Relaxed structures: F-43m TiNiSn(100) on I41/a BaWO4(001)

2 cells of TiNiSn(100) on 1 of BaWO4(001), with [001] along [100]; the film is strained by −4.8% and −4.8% in the plane and +3.5% along its normal. The learned potential PET-MAD placed the film on the substrate, for up to three pairs of terminations. DFT then relaxed up to 6 Å on each side of the interface, with the rest of the substrate held and the rest of the film rigid, and the same atoms of each slab alone.

The interface (6 Ba, 16 Ni, 24 O, 16 Sn, 16 Ti and 6 W atoms), relaxed in r2SCAN+rVV10:
84
Lattice="5.609 0 0 0 5.609 0 0 0 56" pbc="T T F"
O 4.385 2.014 6.73
O 1.208 3.602 6.73
W 5.605 2.802 7.735
Ba 2.805 5.607 7.65
O 0.81 1.493 8.669
O 4.795 4.106 8.68
O 3.533 1.507 9.806
O 2.076 4.098 9.805
Ba 0.001 0 10.792
W 2.805 2.803 10.794
O 1.509 2.088 11.791
O 4.1 3.521 11.791
O 4.1 0.717 12.932
O 1.509 4.892 12.932
W 2.804 0 13.932
Ba 0 2.804 13.932
O 2.088 1.295 14.932
O 3.521 4.314 14.932
O 4.892 1.295 16.072
O 0.717 4.314 16.072
W 0 0 17.072
Ba 2.804 2.804 17.072
O 1.295 0.717 18.072
O 4.314 4.892 18.072
O 4.314 2.088 19.212
O 1.295 3.521 19.212
W 5.592 2.834 20.194
Ba 2.768 0.034 20.293
O 4.875 4.163 21.137
O 0.691 1.551 21.204
O 3.494 1.691 22.607
O 2.017 4.075 22.642
Ba 5.518 0.034 23.255
W 2.735 2.858 23.733
O 1.548 1.546 24.425
O 4.21 3.814 24.377
Ni 0.138 2.757 25.143
Ti 1.56 1.402 26.479
Ti 4.249 4.079 26.458
Sn 4.286 1.256 26.558
Sn 1.536 4.232 26.552
Ni 2.909 2.741 28.102
Ni 0.104 5.545 28.084
Sn 1.504 1.33 29.604
Ti 4.311 1.344 29.61
Ti 1.51 4.131 29.608
Sn 4.317 4.146 29.602
Ni 0.106 2.738 31.134
Ni 2.91 5.543 31.134
Ti 1.508 1.336 32.66
Sn 4.312 1.336 32.66
Sn 1.508 4.141 32.66
Ti 4.312 4.141 32.66
Ni 2.91 2.738 34.184
Ni 0.106 5.543 34.184
Sn 1.508 1.336 35.709
Ti 4.312 1.336 35.709
Ti 1.508 4.141 35.709
Sn 4.312 4.141 35.709
Ni 0.106 2.738 37.234
Ni 2.91 5.543 37.234
Ti 1.508 1.336 38.759
Sn 4.312 1.336 38.759
Sn 1.508 4.141 38.759
Ti 4.312 4.141 38.759
Ni 2.91 2.738 40.284
Ni 0.106 5.543 40.284
Sn 1.508 1.336 41.809
Ti 4.312 1.336 41.809
Ti 1.508 4.141 41.809
Sn 4.312 4.141 41.809
Ni 0.106 2.738 43.334
Ni 2.91 5.543 43.334
Sn 4.311 1.338 44.809
Sn 1.506 4.143 44.81
Ti 1.509 1.335 44.899
Ti 4.307 4.144 44.904
Ni 2.907 2.74 46.385
Ni 0.103 5.545 46.385
Ti 4.133 1.164 47.704
Ti 1.678 4.315 47.706
Sn 1.311 1.529 48.07
Sn 4.499 3.953 48.074
Ni 2.903 5.545 49.26

The strained slab of F-43m TiNiSn(100) alone (16 Ni, 16 Sn and 16 Ti atoms), relaxed in r2SCAN+rVV10:
48
Lattice="5.609 0 0 0 5.609 0 0 0 38.4" pbc="T T F"
Ni 0.033 2.78 7.14
Sn 4.106 1.245 8.392
Sn 1.568 4.316 8.392
Ti 1.335 1.478 8.626
Ti 4.34 4.082 8.626
Ni 2.838 2.781 10.056
Ni 0.033 5.585 10.057
Ti 4.25 1.388 11.55
Ti 1.425 4.173 11.55
Sn 1.442 1.372 11.596
Sn 4.233 4.189 11.597
Ni 0.033 2.781 13.101
Ni 2.838 5.585 13.101
Ti 1.435 1.379 14.626
Sn 4.24 1.379 14.626
Sn 1.435 4.183 14.626
Ti 4.24 4.183 14.626
Ni 2.838 2.781 16.151
Ni 0.033 5.585 16.151
Sn 1.435 1.379 17.676
Ti 4.24 1.379 17.676
Ti 1.435 4.183 17.676
Sn 4.24 4.183 17.676
Ni 0.033 2.781 19.201
Ni 2.838 5.585 19.201
Ti 1.435 1.379 20.726
Sn 4.24 1.379 20.726
Sn 1.435 4.183 20.726
Ti 4.24 4.183 20.726
Ni 2.838 2.781 22.251
Ni 0.033 5.585 22.251
Sn 1.435 1.379 23.776
Ti 4.24 1.379 23.776
Ti 1.435 4.183 23.776
Sn 4.24 4.183 23.776
Ni 0.033 2.781 25.301
Ni 2.838 5.585 25.301
Sn 4.238 1.38 26.776
Sn 1.433 4.186 26.777
Ti 1.436 1.378 26.866
Ti 4.235 4.186 26.87
Ni 2.835 2.782 28.352
Ni 0.03 5.587 28.352
Ti 4.061 1.206 29.671
Ti 1.605 4.357 29.673
Sn 1.239 1.571 30.037
Sn 4.427 3.995 30.041
Ni 2.831 5.588 31.227
